Relaxed structures: RaSrNiWO6

In RaSrNiWO6, one O atom in 24 was replaced by N or S. All runs used one cell of 40 atoms, in which the atoms and the lattice relaxed.

RaSrNiWO6 (F-43m), spin-polarized, not the ground state, relaxed in r2SCAN:
{"group": "F-43m", "cell": {"a": 8.048}, "sites": [["Ni", "4d", 0.25, 0.25, 0.75], ["O", "24g", 0.0105, 0.25, 0.25], ["Ra", "4a", 0, 0, 0], ["Sr", "4b", 0, 0, 0.5], ["W", "4c", 0.25, 0.25, 0.25]]}

RaSrNiWO6 (F-43m), spin-polarized, not the ground state, relaxed in PBEsol:
{"group": "F-43m", "cell": {"a": 7.987}, "sites": [["Ni", "4d", 0.25, 0.25, 0.75], ["O", "24g", 0.0087, 0.25, 0.25], ["Ra", "4a", 0, 0, 0], ["Sr", "4b", 0, 0, 0.5], ["W", "4c", 0.25, 0.25, 0.25]]}

N substituting for O in RaSrNiWO6 (F-43m), 1 in 24, spin-polarized, not the ground state, relaxed in r2SCAN:
{"group": "Cmm2", "cell": {"a": 11.387, "b": 11.398, "c": 8.008}, "sites": [["N", "2a", 0, 0, 0], ["Ni", "2a", 0, 0, 0.753], ["Ni", "2b", 0, 0.5, 0.7487], ["Ni", "4c", 0.25, 0.25, 0.2498], ["O", "2a", 0, 0, 0.507], ["O", "2b", 0, 0.5, 0.0103], ["O", "2b", 0, 0.5, 0.4913], ["O", "4c", 0.25, 0.25, 0.5103], ["O", "4c", 0.25, 0.25, 0.9906], ["O", "8f", 0.1192, 0.1206, 0.2538], ["O", "8f", 0.12, 0.3806, 0.2499], ["O", "8f", 0.1292, 0.1306, 0.7509], ["O", "8f", 0.1315, 0.3704, 0.7514], ["Ra", "4d", 0.2477, 0, 0.4988], ["Ra", "4e", 0, 0.2538, 0.9994], ["Sr", "4d", 0.2439, 0.5, 0.9988], ["Sr", "4e", 0, 0.2394, 0.4951], ["W", "2a", 0, 0, 0.2264], ["W", "2b", 0, 0.5, 0.2545], ["W", "4c", 0.25, 0.25, 0.7498]]}

N substituting for O in RaSrNiWO6 (F-43m), 1 in 24, spin-polarized, not the ground state, relaxed in PBEsol:
{"group": "Cmm2", "cell": {"a": 11.295, "b": 11.309, "c": 7.944}, "sites": [["N", "2a", 0, 0, 0.9979], ["Ni", "2a", 0, 0, 0.7543], ["Ni", "2b", 0, 0.5, 0.7487], ["Ni", "4c", 0.25, 0.25, 0.2494], ["O", "2a", 0, 0, 0.5059], ["O", "2b", 0, 0.5, 0.0086], ["O", "2b", 0, 0.5, 0.4929], ["O", "4c", 0.25, 0.25, 0.5087], ["O", "4c", 0.25, 0.25, 0.9927], ["O", "8f", 0.1201, 0.1217, 0.2546], ["O", "8f", 0.121, 0.3797, 0.2496], ["O", "8f", 0.1282, 0.1297, 0.7507], ["O", "8f", 0.1308, 0.3715, 0.7518], ["Ra", "4d", 0.2474, 0, 0.4985], ["Ra", "4e", 0, 0.2534, 0.9996], ["Sr", "4d", 0.2449, 0.5, 0.9993], ["Sr", "4e", 0, 0.2378, 0.4939], ["W", "2a", 0, 0, 0.2269], ["W", "2b", 0, 0.5, 0.2543], ["W", "4c", 0.25, 0.25, 0.7498]]}

S substituting for O in RaSrNiWO6 (F-43m), 1 in 24, spin-polarized, not the ground state, relaxed in r2SCAN:
{"group": "Cmm2", "cell": {"a": 11.322, "b": 11.431, "c": 8.336}, "sites": [["Ni", "2a", 0, 0, 0.7261], ["Ni", "2b", 0, 0.5, 0.7503], ["Ni", "4c", 0.25, 0.25, 0.2599], ["O", "2a", 0, 0, 0.4935], ["O", "2b", 0, 0.5, 0.0188], ["O", "2b", 0, 0.5, 0.4863], ["O", "4c", 0.25, 0.25, 0.5105], ["O", "4c", 0.25, 0.25, 0.9793], ["O", "8f", 0.1192, 0.1202, 0.2627], ["O", "8f", 0.1205, 0.3813, 0.2506], ["O", "8f", 0.1278, 0.1359, 0.7314], ["O", "8f", 0.1313, 0.3726, 0.7521], ["Ra", "4d", 0.247, 0.5, 0.5037], ["Ra", "4e", 0, 0.2579, 0.002], ["S", "2a", 0, 0, 0.9881], ["Sr", "4d", 0.2378, 0.5, 0.0037], ["Sr", "4e", 0, 0.2501, 0.5055], ["W", "2a", 0, 0, 0.2707], ["W", "2b", 0, 0.5, 0.2551], ["W", "4c", 0.25, 0.25, 0.7471]]}

S substituting for O in RaSrNiWO6 (F-43m), 1 in 24, spin-polarized, not the ground state, relaxed in PBEsol:
{"group": "Cmm2", "cell": {"a": 11.23, "b": 11.344, "c": 8.269}, "sites": [["Ni", "2a", 0, 0, 0.7261], ["Ni", "2b", 0, 0.5, 0.75], ["Ni", "4c", 0.25, 0.25, 0.2602], ["O", "2a", 0, 0, 0.4938], ["O", "2b", 0, 0.5, 0.0174], ["O", "2b", 0, 0.5, 0.4892], ["O", "4c", 0.25, 0.25, 0.5091], ["O", "4c", 0.25, 0.25, 0.9814], ["O", "8f", 0.1201, 0.1214, 0.2615], ["O", "8f", 0.1214, 0.3803, 0.2509], ["O", "8f", 0.1264, 0.1352, 0.7311], ["O", "8f", 0.131, 0.3737, 0.7529], ["Ra", "4d", 0.2474, 0.5, 0.5036], ["Ra", "4e", 0, 0.2579, 0.0027], ["S", "2a", 0, 0, 0.9854], ["Sr", "4d", 0.2374, 0.5, 0.0038], ["Sr", "4e", 0, 0.2496, 0.505], ["W", "2a", 0, 0, 0.269], ["W", "2b", 0, 0.5, 0.2559], ["W", "4c", 0.25, 0.25, 0.7477]]}
